Relaxed surfaces of MoCa3O6 (R-3)

Miller indices refer to the conventional cell with roughly a = 9.3 Å, c = 10.9 Å. A slab's termination, or an adsorbate's site, needn't be the most stable one. Unless it was free, the lattice is the bulk crystal's, which may come from another functional.

A (11-20) slab (18 Ca, 6 Mo and 36 O atoms), relaxed in PBEsol with the first 23 atoms held:
60
Lattice="6.4811 0 0 -0.3811 9.0219 0 0 0 28.9017" pbc="T T F"
O 2.453 8.027 12.092
O 5.833 3.451 12.16
Ca 3.527 3.693 12.241
O 2.771 1.587 12.703
O 5.914 6.135 12.741
Ca 0.364 1.449 12.836
O 5.07 0.033 13.084
O 1.635 4.646 13.113
Mo 3.241 0 13.694
Mo -0.191 4.511 13.694
O 4.465 4.376 14.275
O 1.03 8.989 14.305
O 0.186 2.887 14.648
Ca 5.736 7.573 14.553
O 3.329 7.435 14.686
Ca 2.573 5.329 15.148
O 0.267 5.571 15.229
O 3.648 0.994 15.296
Ca 1.531 1.651 16.032
Ca 4.759 2.86 16.007
O 2.643 3.516 16.742
O 5.643 7.962 16.809
Ca 3.337 8.204 16.89
O 5.616 7.83 7.492
Ca 3.4 7.954 7.761
O 2.553 5.865 7.938
O 6.098 1.523 8.056
Ca 0.214 5.957 8.22
O 1.495 8.941 8.441
O 4.836 4.643 8.516
Mo 0.074 0 8.835
Mo 3.161 4.693 9.261
O 1.293 4.388 9.593
O 4.237 8.818 9.562
Ca 5.95 2.949 9.8
O 3.499 2.979 9.978
O -0.015 7.262 9.966
Ca 2.747 0.779 10.443
O 0.447 0.969 10.532
O 3.456 5.639 10.755
Ca 4.685 7.541 11.336
Ca 1.271 6.236 11.432
O 6.131 1.661 17.375
O 2.52 6.079 17.377
Ca 0.161 5.936 17.481
O 4.913 4.467 17.699
O 1.83 0.152 17.786
Mo 0.007 0.038 18.334
Mo 3.084 4.452 18.377
O 4.26 8.969 18.868
O 1.247 4.459 19.086
Ca 5.901 3.025 19.165
O -0.03 7.395 19.317
O 3.546 2.938 19.365
Ca 2.689 0.841 19.837
O 3.637 5.623 19.781
O 0.385 1.068 19.865
Ca 1.633 6.388 20.383
Ca 4.541 7.509 20.529
O 2.609 8.121 21.137

A (21-34) slab (36 Ca, 12 Mo and 72 O atoms), relaxed in PBEsol:
120
Lattice="6.4811 0 0 0.3811 20.6715 0 0 0 26.0976" pbc="T T F"
O 4.424 10.216 7.649
O 5.788 12.355 7.59
O 1.658 20.329 7.581
Ca 4.577 2.825 7.738
Ca 0.323 6.542 7.699
O 2.373 6.857 7.907
O 0.18 8.874 7.904
Ca 3.457 12.328 7.918
O 2.538 2.05 7.976
O 6.375 16.681 8.041
O 4.631 0.656 8.06
O 6.231 4.373 8.052
Ca 2.567 8.981 8.159
Mo 6.141 10.653 8.194
O 1.525 11.101 8.215
O 3.553 14.524 8.161
Ca 5.994 14.624 8.327
Ca 1.57 17.951 8.34
Mo 2.799 0.196 8.383
O 3.72 19.12 8.563
Ca 6.32 0.306 9.468
Ca 4.937 17.458 9.468
O 4.144 4.009 9.642
O 5.573 6.348 9.652
O 1.26 14.14 9.732
Ca 3.22 6.161 9.781
O 2.724 16.581 9.781
Mo 5.996 4.476 9.921
O 5.951 10.673 9.987
Mo 3.092 14.753 9.954
O 2.214 0.486 10.08
O 6.403 2.596 10.097
Ca 2.247 2.83 10.134
O 3.475 12.748 10.121
O 6.804 18.791 10.111
O 3.327 8.502 10.23
O 1.331 4.923 10.319
O 4.914 15.132 10.344
Ca 5.664 8.402 10.493
Ca 1.396 11.978 10.54
O 5.486 0.103 11.621
Ca 4.541 11.479 11.638
O 4.552 18.424 11.619
Ca 6.704 14.851 11.721
O 5.674 4.591 11.835
O 1.005 8.071 11.783
O 2.439 10.493 11.884
O 2.605 14.909 11.861
Mo 6.359 18.917 11.953
Ca 3.61 20.535 12.006
Mo 2.841 8.61 12.098
Ca 2.628 17.238 12.1
O 3.162 2.238 12.166
O 3.245 6.746 12.242
Ca 5.536 2.309 12.279
O 6.477 12.59 12.257
O 6.784 17.085 12.28
O 4.68 9.119 12.422
O 1.694 19.358 12.419
Ca 1.128 5.773 12.498
Ca 4.4 5.301 13.6
O 0.848 1.955 13.675
O 4.215 12.387 13.678
Ca 6.474 8.765 13.819
O 5.606 14.66 13.817
O 5.914 19.155 13.841
O 2.284 4.328 13.856
O 2.367 8.836 13.932
Mo 2.688 2.464 14
Ca 3.281 14.508 13.997
Ca 2.299 11.21 14.091
Mo 6.031 12.828 14.144
O 3.089 0.581 14.214
O 3.305 16.836 14.237
O 4.523 3.002 14.315
O 6.335 6.482 14.263
Ca 5.687 16.894 14.377
O 6.523 10.97 14.476
O 1.358 13.322 14.478
Ca 1.368 20.266 14.46
Ca 6.345 2.672 15.605
Ca 4.514 19.767 15.558
O 4.197 6.151 15.778
O 0.996 16.613 15.753
O 2.201 2.572 15.868
Ca 3.282 8.243 15.963
O 5.606 8.478 16.001
O 3.314 10.587 16.018
O 5.586 12.955 15.987
O 2.434 18.997 15.976
O 6.059 0.401 16.11
Mo 2.818 16.992 16.143
Mo 6.013 6.598 16.176
Ca 2.308 4.913 16.316
O 3.185 15.164 16.317
O 6.437 4.726 16.446
O 4.65 17.605 16.365
O 1.384 7.065 16.456
Ca 5.69 10.768 16.63
Ca 0.973 14.288 16.629
O 2.189 12.625 17.535
Mo 2.73 10.877 17.715
Ca 4.34 13.794 17.758
Ca 6.396 17.121 17.77
Mo 5.868 0.42 17.904
Ca 2.961 2.093 17.939
O 2.357 17.222 17.936
O 4.384 20.644 17.883
O 5.779 6.701 18.045
O 0.897 10.418 18.038
O 2.991 9.023 18.121
O 6.016 15.064 18.057
O 5.349 2.199 18.194
O 3.156 4.217 18.19
Ca 2.453 19.418 18.18
O 1.104 0.858 18.449
Ca 5.205 4.531 18.398
Ca 0.952 8.249 18.36
O 4.251 11.416 18.517
O 6.603 19.39 18.507

A (10-14) slab (24 Ca, 8 Mo and 48 O atoms), relaxed in PBEsol:
80
Lattice="9.2994 0 0 0 11.3351 0 0 0 25.7097" pbc="T T F"
O 5.281 4.692 7.508
Ca 3.987 2.921 7.646
O 3.486 0.675 7.805
O 3.043 6.386 8.088
O 8.718 4.839 8.208
O 5.678 7.307 8.388
O 5.684 1.726 8.474
Ca 7.091 3.541 8.656
Mo 4.657 5.854 8.805
Ca 7.781 6.593 8.991
Ca 1.36 4.966 9.086
Mo 4.612 0.342 9.151
O 3.506 4.126 9.383
Ca 2.449 8.125 9.415
O 3.751 10.024 9.582
O 6.225 10.895 9.799
O 6.14 5.209 9.961
O 0.619 6.892 9.98
O 0.572 1.092 10.162
Ca 5.533 8.711 10.348
Ca 8.439 10.675 10.296
O 4.027 6.919 10.449
O 7.797 8.432 10.494
O 4.021 1.207 10.627
O 7.7 2.717 10.701
O 0.971 9.374 10.77
O 0.973 3.764 11.028
Ca 2.272 11.138 11.242
Ca 3.2 3.225 11.411
Mo 0.017 7.848 11.514
Mo 0.04 2.21 11.552
Ca 6.165 1.269 11.729
Ca 6.941 4.506 11.952
O 8.292 0.594 12.177
O 8.334 6.341 12.16
O 1.639 1.655 12.501
O 1.539 7.282 12.529
O 5.268 8.755 12.612
O 5.201 3.113 12.671
Ca 3.825 6.902 12.672
Ca 0.825 5.086 13.037
O 8.748 8.876 13.039
O 8.681 3.233 13.098
O 3.111 4.707 13.18
O 3.011 10.334 13.209
O 5.658 0.06 13.533
O 5.615 5.648 13.55
Ca 7.008 7.483 13.758
Ca 7.784 10.72 13.98
Mo 4.632 4.141 14.195
Mo 4.61 9.778 14.158
Ca 1.45 8.763 14.299
Ca 2.378 0.851 14.467
O 3.677 8.225 14.682
O 3.678 2.615 14.94
O 6.249 9.272 15.008
O 0.629 10.781 15.083
O 6.153 3.557 15.216
O 0.623 5.07 15.261
Ca 5.51 1.313 15.414
Ca 8.416 3.277 15.362
O 4.077 10.897 15.548
O 4.031 5.096 15.729
O 7.809 6.78 15.748
O 7.725 1.094 15.91
O 0.899 1.965 16.128
Ca 2.2 3.863 16.294
O 1.143 7.862 16.326
Mo 0.038 0.311 16.558
Ca 3.289 7.023 16.624
Ca 6.168 5.396 16.718
Mo 9.292 6.135 16.905
Ca 6.858 8.448 17.053
O 8.265 10.263 17.236
O 8.271 4.682 17.322
O 5.231 7.15 17.502
O 1.607 5.603 17.622
O 1.164 11.314 17.905
Ca 0.663 9.067 18.064
O 8.668 7.296 18.202

A (01-12) slab (18 Ca, 6 Mo and 36 O atoms), relaxed in PBEsol:
60
Lattice="6.4811 0 0 0 9.2994 0 0 0 27.3444" pbc="T T F"
O 3.398 3.619 7.622
O 6.377 8.288 7.571
Ca 4.605 6.998 7.828
Ca 5.68 3.672 7.892
O 5.599 1.547 8.084
O 2.548 6.22 8.164
Ca 3.39 1.51 8.551
Mo 6.166 0.025 9.03
O 4.214 8.741 9.022
O 1.027 4.022 9.089
Mo 2.811 4.649 9.097
O 4.794 5.243 9.152
O 1.461 0.611 9.252
Ca 2.354 7.854 9.998
O 3.266 3.06 10.191
O 0.069 7.78 10.193
Ca 6.476 5.538 10.645
O 5.716 0.974 10.742
O 2.419 5.63 10.72
Ca 1.134 2.293 10.872
Ca 4.393 2.33 12.029
O 6.283 3.709 12.039
O 3.128 8.31 12.079
Ca 5.544 8.479 12.165
O 5.455 6.195 12.624
O 2.27 1.612 12.689
Ca 3.152 6.103 12.846
O 4.086 4.072 13.548
O 0.841 8.702 13.629
Mo 2.669 0 13.672
O 4.497 0.597 13.715
Mo 5.91 4.65 13.672
O 1.252 5.227 13.797
Ca 2.186 3.197 14.498
O 6.364 3.104 14.721
O 3.067 7.688 14.656
Ca 6.275 0.82 15.179
O 2.21 0.989 15.265
O 5.536 5.59 15.306
Ca 0.945 6.97 15.316
Ca 4.204 7.007 16.472
O 2.919 3.669 16.624
O 6.103 8.326 16.603
Ca 5.343 3.761 16.699
O 5.269 1.52 17.151
O 2.072 6.239 17.154
Ca 2.984 1.446 17.347
O 3.877 8.688 18.092
O 0.544 4.056 18.193
Mo 2.527 4.651 18.247
O 1.124 0.558 18.322
O 4.311 5.278 18.256
Mo 5.653 9.274 18.314
Ca 1.948 7.789 18.793
O 2.79 3.08 19.181
O 6.22 7.752 19.26
Ca 0.733 2.301 19.516
Ca 6.139 5.628 19.452
O 1.94 5.68 19.722
O 5.442 1.011 19.774

A (12-32) slab (24 Ca, 8 Mo and 48 O atoms), relaxed in PBEsol:
80
Lattice="9.0299 0 0 -0.2735 11.3318 0 0 0 26.658" pbc="T T F"
O 4.02 2.696 7.503
Ca 3.577 0.588 8.036
O 2.764 9.678 8.32
O 8.311 2.259 8.581
Ca 6.992 3.89 8.607
O 4.979 4.954 8.766
O 2.289 4.353 9.001
O 4.97 10.738 8.959
Mo 3.935 3.492 9.114
Ca 7.043 0.731 9.397
Ca 1.318 6.209 9.53
O 5.508 8.185 9.502
Mo 4.013 9.236 9.532
O 2.856 1.786 9.703
O 5.565 2.487 9.653
Ca 0.814 2.894 9.937
O 8.403 4.955 10.023
O 2.989 7.611 9.976
O 8.214 10.501 10.276
Ca 7.526 8.382 10.613
Ca 4.719 6.224 10.687
O 3.984 4.065 11.123
O 3.646 9.901 11.208
O 0.281 7.063 11.297
Ca 2.503 0.412 11.4
O 0.47 1.369 11.625
O 6.853 0.724 11.736
O 6.749 6.515 11.683
Ca 5.49 2.577 11.902
Mo 8.299 5.386 11.901
Ca 2.079 8.254 12.025
Mo 8.219 11.126 12.038
O 0.898 4.489 12.216
O 7.332 3.88 12.427
O 0.853 10.19 12.36
O 7.168 9.537 12.508
O 3.675 6.712 12.76
O 3.933 1.065 12.917
Ca 5.177 10.671 12.904
Ca 3.02 4.466 13.112
Ca 0.127 2.588 13.546
O 8.245 5.989 13.741
Ca 6.726 7.714 13.754
O 8.502 0.341 13.898
O 4.736 8.849 14.15
O 4.845 3.174 14.231
O 2.021 8.195 14.298
O 2.249 2.565 14.442
Mo 3.684 7.259 14.62
Ca 0.795 10.131 14.633
Mo 3.878 1.668 14.757
Ca 6.688 4.477 14.756
O 5.324 6.33 14.922
O 5.429 0.539 14.975
O 2.677 5.684 15.033
Ca 0.645 6.642 15.258
O 2.593 11.322 15.361
O 8.193 2.988 15.535
O 8.258 8.485 15.45
Ca 7.459 0.83 15.971
Ca 4.378 10.003 16.045
O 3.69 7.884 16.382
O 3.775 2.099 16.635
Ca 2.334 4.16 16.721
O -0.115 10.775 16.683
O 6.613 4.567 17.006
O 0.291 5.267 16.955
Ca 1.829 0.845 17.128
Mo 7.891 9.15 17.126
O 6.396 10.2 17.156
Ca 5.135 6.323 17.261
Mo 8.242 3.561 17.544
O 0.858 2.701 17.657
O 6.934 7.647 17.699
O 7.198 2.1 17.892
Ca 5.185 3.164 18.051
O 3.867 4.795 18.077
O 0.11 8.708 18.338
Ca 8.601 6.466 18.622
O 8.157 4.357 19.155

A (31-42) slab (30 Ca, 10 Mo and 60 O atoms), relaxed in PBEsol with the first 30 atoms held:
100
Lattice="6.4811 0 0 -0.7621 20.2992 0 0 0 24.8216" pbc="T T F"
O 5.452 9.66 10.561
Ca 3.146 9.838 10.744
O 3.893 15.653 10.799
O 1.03 5.581 10.872
Ca 0.96 12.426 11.112
Ca 4.188 13.512 11.643
O 4.88 0.058 11.883
O 1.254 10.285 11.956
Ca 2.001 16.1 12.011
O 3.266 6.039 12.224
O -0.305 16.278 12.194
Ca 0.173 1.431 12.312
O 2.581 1.614 12.256
O 5.533 11.78 12.307
Mo 5.91 9.899 12.411
Mo 2.288 20.049 12.411
O -0.195 8.019 12.514
Ca 5.164 18.367 12.51
O 5.643 3.52 12.627
O 2.071 13.759 12.598
O 2.757 18.184 12.565
Ca 3.337 3.698 12.81
O 4.084 9.513 12.865
O 0.458 19.74 12.939
Ca 1.15 6.286 13.178
Ca 4.378 7.372 13.71
O 4.308 14.218 13.949
O 1.445 4.146 14.023
Ca 2.192 9.961 14.078
O -0.114 10.139 14.261
O 0.132 1.995 6.751
O 4.464 12.223 7.721
Ca 5.019 5.869 7.905
O 2.183 13.666 7.897
O -0.18 7.984 8.032
Ca 2.03 8.048 8.028
Ca -0.221 13.674 8.217
Mo 5.972 1.917 8.333
O 3.125 10.104 8.272
Ca 5.539 10.093 8.305
O 2.7 18.066 8.33
O 5.575 3.829 8.358
O 2.786 5.976 8.429
Mo 2.776 12.024 8.417
O 4.249 1.355 8.528
O 0.918 11.521 8.515
O 5.282 15.672 8.498
Ca 2.998 16.023 8.627
O 0.179 0.191 8.706
Ca 0.767 18.669 9.028
Ca 3.904 19.514 9.41
Ca 2.535 1.845 9.925
O 1.056 16.202 9.879
O 0.382 2.34 10.055
O 4.734 6.245 10.064
O 2.292 7.833 10.196
O 3.065 12.148 10.193
O 5.373 17.866 10.193
Mo 2.852 5.846 10.329
Ca -0.016 7.585 10.327
Mo 5.721 16.048 10.288
O 3.235 4.045 10.448
O -0.442 13.977 10.383
Ca 5.77 4.221 10.535
O 1.868 19.903 10.544
Ca -0.432 15.578 14.286
O 2.708 20.194 14.277
O 5.78 5.822 14.438
O 2.103 15.753 14.374
Mo 6.098 3.751 14.534
Ca 5.354 12.214 14.495
Mo 2.486 13.952 14.493
O -0.036 1.932 14.628
O 2.273 7.651 14.628
O 3.046 11.965 14.626
O 0.604 13.553 14.757
O 4.955 17.459 14.766
O 4.282 3.597 14.942
Ca 2.803 17.954 14.897
Ca 1.434 0.284 15.412
Ca 4.571 1.129 15.793
O 5.159 19.607 16.115
Ca 2.34 3.775 16.195
O 0.056 4.127 16.323
O 4.42 8.277 16.306
O 1.089 18.444 16.293
Mo 2.562 7.775 16.404
O 2.552 13.822 16.392
O 2.638 1.732 16.492
Ca -0.201 9.705 16.517
O 2.212 9.694 16.55
O -0.237 15.969 16.463
Mo -0.634 17.881 16.489
Ca 5.559 6.125 16.604
Ca 3.307 11.75 16.793
O 5.518 11.814 16.789
O 3.155 6.133 16.924
Ca 0.319 13.93 16.917
O 0.873 7.576 17.101
O 5.206 17.803 18.07

A (12-32) slab (24 Ca, 8 Mo and 48 O atoms), relaxed in PBEsol:
80
Lattice="9.0299 0 0 -0.2735 11.3318 0 0 0 25.3786" pbc="T T F"
Ca 0.673 6.265 7.714
O 8.061 9.801 7.901
Ca 7.112 0.201 8.042
O 0.119 4.303 7.962
O 5.031 1.079 8.065
O 5.156 6.784 8.088
O 2.473 0.734 8.484
O 2.612 6.405 8.645
Ca 1.378 2.732 8.694
Ca 6.716 8.316 8.729
O 2.791 9.625 8.974
Mo 3.74 11.2 8.997
O 5.69 4.443 9.059
Mo 4.257 5.62 9.089
O 5.366 10.13 9.102
Ca 0.627 10.508 9.192
O 3.213 3.959 9.339
O 8.615 1.148 9.444
O 8.405 6.822 9.439
Ca 7.835 4.503 9.715
Ca 4.929 2.641 10.082
Ca 2.589 7.944 10.507
O 4.218 0.452 10.696
O 0.593 3.228 10.813
O 4.2 6.194 10.799
O 0.523 8.888 10.821
O 7.002 2.672 11.022
O 6.863 8.337 11.045
Mo 8.651 1.657 11.302
Mo 8.488 7.331 11.285
Ca 2.336 4.511 11.433
Ca 5.576 10.185 11.412
O 1.2 0.671 11.573
O 1.128 6.443 11.612
O 7.468 5.797 11.728
O 7.674 0.087 11.893
O 3.966 3.061 12.238
O 3.928 8.727 12.219
Ca 5.54 7.047 12.436
Ca 3.219 0.862 12.699
Ca 0.202 10.123 12.68
Ca 6.91 3.938 12.943
O 8.485 7.924 13.14
O 8.523 2.258 13.16
O 4.777 10.898 13.486
O 4.983 5.188 13.651
O 2.293 4.542 13.766
O 2.22 10.314 13.806
Ca 1.085 6.474 13.946
Ca 6.875 0.8 13.967
Mo 3.963 3.654 14.094
Mo 3.8 9.328 14.076
O 5.588 2.648 14.334
O 5.449 8.313 14.357
O 2.898 2.097 14.558
O 8.251 4.791 14.58
O 2.828 7.757 14.565
O 8.233 10.533 14.683
Ca 0.832 3.041 14.872
Ca 7.522 8.344 15.296
Ca 4.616 6.482 15.663
O 4.046 4.163 15.939
O 3.836 9.837 15.935
O 0.208 7.026 16.039
Ca 2.794 0.477 16.186
O 7.085 0.855 16.277
Mo 8.194 5.365 16.289
O 6.761 6.542 16.32
O 0.63 1.36 16.405
Mo 8.437 11.117 16.382
Ca 5.735 2.669 16.649
O 0.809 4.58 16.734
Ca 2.043 8.253 16.684
O 0.948 10.251 16.894
O 7.295 4.201 17.29
O 7.42 9.906 17.314
Ca 5.339 10.784 17.336
O 3.302 6.682 17.417
O 4.39 1.184 17.477
Ca 2.747 4.72 17.664

A (3-1-24) slab (36 Ca, 12 Mo and 72 O atoms), relaxed in PBEsol:
120
Lattice="6.4811 0 0 -0.3811 20.6715 0 0 0 27.2567" pbc="T T F"
O 5.996 2.949 7.268
O 3.094 12.677 7.721
Ca 5.422 12.827 7.856
Ca 1.959 17.862 7.951
O 4.415 14.776 8.339
O -0.073 17.782 8.257
Ca 4.603 1.448 8.357
O 1.447 4.592 8.497
O 2.836 8.295 8.475
Mo 6.198 4.02 8.676
O 0.845 13.782 8.655
Mo 2.719 14.119 8.795
O 5.579 5.715 8.901
Ca 1.202 6.977 8.866
Ca 3.019 10.376 8.926
O 2.581 0.841 9.014
O 5.28 11.073 9.044
O 2.183 15.959 9.066
O 4.508 3.338 9.339
Ca -0.248 15.817 9.32
O 3.021 18.908 9.514
O 6.235 8.53 9.63
Ca 5.394 18.998 9.738
Ca 4.243 7.4 9.872
Ca 2.461 3.16 9.994
O 4.81 0.354 10.302
O 0.269 3.136 10.271
O 1.234 10.697 10.366
O 3.016 13.496 10.409
Mo 5.873 10.072 10.548
Mo 2.502 20.53 10.581
O 4.077 9.521 10.813
O 0.714 19.935 10.803
O 2.166 6.814 10.943
O 5.209 17.168 10.951
Ca 2.929 17.205 11.125
Ca 0.928 12.793 11.193
O 6.126 14.717 11.49
Ca 0.012 1.226 11.567
O 2.492 1.359 11.63
O 3.14 4.285 11.738
Ca 5.425 4.489 11.678
O 5.573 11.677 11.722
Ca 2.162 9.191 11.942
O 2.941 19.404 12.122
O 4.451 6.486 12.243
O -0.074 9.235 12.235
Ca 4.281 13.391 12.325
O 1.056 16.855 12.396
Mo 2.626 5.964 12.545
Mo 5.709 16.241 12.546
O 3.884 15.691 12.686
O 0.78 5.363 12.77
O 5.479 2.691 13.096
O 2.135 13.018 13.051
Ca 0.788 19.053 13.116
Ca 3.167 2.723 13.385
Ca 6.204 7.342 13.482
O 6.255 0.166 13.601
O 2.206 7.505 13.563
O 2.941 10.46 13.694
O 5.373 17.798 13.656
Ca 5.425 10.623 13.774
Ca 1.981 15.242 13.872
Ca 3.978 19.583 14.14
O 3.012 4.947 14.206
O 6.15 15.274 14.16
O 4.368 12.602 14.487
O 1.263 2.274 14.57
Mo 5.919 1.724 14.711
Mo 2.521 12.001 14.712
O 4.092 1.11 14.861
Ca 0.866 4.574 14.931
O 5.222 8.73 15.021
O 0.696 11.479 15.013
O 1.825 19.232 15.135
Ca 2.986 8.774 15.315
O 6.056 6.288 15.534
O 2.008 13.679 15.519
Ca 6.203 13.476 15.579
O 2.656 16.606 15.626
Ca 5.135 16.739 15.69
O 5.502 3.248 15.766
Ca 2.219 0.76 16.132
Ca 4.22 5.172 16.064
O 6.419 0.797 16.305
O 2.981 11.151 16.314
O 1.07 8.444 16.444
O 4.053 18.701 16.454
Mo 5.755 7.893 16.709
Mo 2.265 18.107 16.676
O 2.132 4.469 16.848
O 3.913 7.268 16.891
O 4.878 14.829 16.986
O 0.338 17.611 16.955
Ca 2.686 14.805 17.262
Ca 0.905 10.565 17.385
Ca 5.854 19.638 17.519
O 5.394 9.435 17.627
O 1.745 19.728 17.743
Ca 5.395 2.148 17.937
O 0.64 14.627 17.917
O 2.964 2.005 18.191
O 6.348 6.892 18.213
O 2.567 17.124 18.243
Ca 2.129 7.588 18.331
Ca 3.945 10.988 18.391
O 6.049 12.25 18.356
Mo 2.429 3.846 18.462
O 4.303 4.183 18.601
Mo 5.43 13.945 18.581
O 2.312 9.669 18.782
O 3.7 13.373 18.76
O 0.732 3.189 18.917
Ca 0.544 16.516 18.9
O 5.221 0.183 18.999
Ca 3.188 0.103 19.306
Ca 6.207 5.138 19.401
O 2.053 5.288 19.536
O 5.633 15.016 19.989
